Relaxed structures: Fddd TiGe2(111) on R-3m CaUO4(01-12)

2 cells of TiGe2(111) on 2 of CaUO4(01-12), with [01-1] along [01-1-1]; the film is strained by +2.7% and −2.6% in the plane and +0.3% along its normal. The learned potential PET-MAD placed the film on the substrate, for up to three pairs of terminations. DFT then relaxed up to 6 Å on each side of the interface, with the rest of the substrate held and the rest of the film rigid, and the same atoms of each slab alone.

The interface (12 Ca, 24 Ge, 48 O, 12 Ti and 12 U atoms), relaxed in r2SCAN+rVV10:
108
Lattice="0 6.286 0 -7.7145 0 0 0 0 43.2" pbc="T T F"
O -5.778 2.618 6.711
O -1.92 2.618 6.711
O -3.861 5.2 6.82
O -0.004 5.2 6.82
Ca -5.786 0.322 7.589
Ca -1.929 0.322 7.589
U -3.864 3.437 7.599
U -0.007 3.437 7.599
O -7.712 1.591 8.286
O -3.854 1.591 8.286
O -5.791 4.394 8.461
O -1.933 4.394 8.461
O -3.86 3.753 9.881
O -0.002 3.753 9.881
O -5.787 0.228 10
O -1.93 0.228 10
Ca -3.859 1.531 10.722
Ca -0.002 1.531 10.722
U -5.789 4.672 10.706
U -1.932 4.672 10.706
O -5.788 2.833 11.421
O -1.93 2.833 11.421
O -3.857 5.576 11.562
O 0 5.576 11.562
O -5.786 4.998 12.971
O -1.929 4.998 12.971
O -3.857 1.436 13.13
O 0 1.436 13.13
Ca -5.786 2.736 13.828
Ca -1.929 2.736 13.828
U -3.857 5.879 13.828
U 0 5.879 13.828
O -3.857 4.035 14.526
O 0 4.035 14.526
O -5.786 0.473 14.685
O -1.929 0.473 14.685
O -3.857 6.182 16.095
O 0 6.182 16.095
O -5.786 2.619 16.254
O -1.929 2.619 16.254
U -5.786 0.776 16.952
U -1.929 0.776 16.952
Ca -3.857 3.919 16.952
Ca 0 3.919 16.952
O -5.786 5.219 17.65
O -1.929 5.219 17.65
O -3.857 1.657 17.809
O 0 1.657 17.809
O -5.797 1.081 19.246
O -1.92 1.07 19.238
O -3.839 3.772 19.431
O -0.007 3.831 19.365
U 0 1.979 20.049
U -3.851 1.914 20.061
Ca -5.824 5.119 20.109
Ca -1.91 5.105 20.077
O -3.869 0.052 20.741
O -0.001 0.229 20.912
O -5.847 2.859 21.015
O -1.83 2.786 21.052
O -3.893 2.134 22.341
O -1.851 5.024 22.436
O -5.942 5.058 22.575
O -7.617 2.404 22.977
Ca -3.878 6.204 23.095
U -5.601 3.14 23.171
U -1.97 3.199 23.235
Ca -0.102 6.283 23.366
O -3.868 4.05 23.941
O -2.101 1.135 23.999
O -5.253 1.323 24.567
O -1.068 4.442 24.918
Ge -6.367 4.655 25.704
Ge -2.444 1.589 25.768
Ti -5.37 0.718 26.286
Ti -1.452 3.833 26.585
Ge -0.078 1.515 26.658
Ge -3.98 4.718 26.702
Ti -2.519 0.393 27.982
Ti -6.382 3.538 27.99
Ge -4.101 2.452 28.141
Ge -0.17 5.666 28.171
Ge -0.992 2.462 29.085
Ge -4.854 5.602 29.09
Ge -6.366 1.453 29.581
Ge -2.483 4.61 29.57
Ge -3.329 1.403 30.476
Ge -7.177 4.555 30.5
Ti -0.962 0.382 30.789
Ti -4.814 3.518 30.786
Ti -5.674 0.314 31.801
Ti -1.817 3.457 31.801
Ge -7.182 2.45 32.083
Ge -3.325 5.593 32.083
Ge -4.131 2.394 33.102
Ge -0.274 5.537 33.102
Ge -1.781 1.387 33.446
Ge -5.639 4.53 33.446
Ge -6.441 1.305 34.246
Ge -2.584 4.448 34.246
Ti -4.091 0.302 34.757
Ti -0.234 3.445 34.757
Ti -1.023 0.227 35.638
Ti -4.88 3.37 35.638
Ge -2.576 2.21 36.055
Ge -6.433 5.353 36.055
Ge -6.617 1.662 36.699
Ge -2.759 4.805 36.699

The strained slab of Fddd TiGe2(111) alone (24 Ge and 12 Ti atoms), relaxed in r2SCAN+rVV10:
36
Lattice="0 6.286 0 -7.7145 0 0 0 0 24" pbc="T T F"
Ge -3.99 2.248 6.568
Ge -0.131 5.391 6.568
Ge -0.245 1.647 7.173
Ge -4.103 4.79 7.172
Ti -5.638 0.47 7.678
Ti -1.78 3.613 7.678
Ti -2.53 0.356 8.549
Ti -6.387 3.499 8.549
Ge -4.036 2.501 9.023
Ge -0.178 5.644 9.023
Ge -0.959 2.409 9.823
Ge -4.816 5.552 9.823
Ge -6.341 1.402 10.197
Ge -2.484 4.545 10.197
Ge -3.293 1.37 11.197
Ge -7.15 4.513 11.197
Ti -0.95 0.353 11.496
Ti -4.807 3.496 11.496
Ti -5.678 0.303 12.5
Ti -1.821 3.446 12.5
Ge -7.186 2.439 12.783
Ge -3.329 5.582 12.783
Ge -4.135 2.383 13.802
Ge -0.278 5.526 13.802
Ge -1.785 1.376 14.145
Ge -5.643 4.519 14.145
Ge -6.445 1.294 14.945
Ge -2.588 4.437 14.945
Ti -4.095 0.291 15.456
Ti -0.238 3.434 15.456
Ti -1.027 0.216 16.337
Ti -4.884 3.359 16.337
Ge -2.58 2.199 16.754
Ge -6.437 5.342 16.754
Ge -6.621 1.651 17.398
Ge -2.763 4.794 17.398
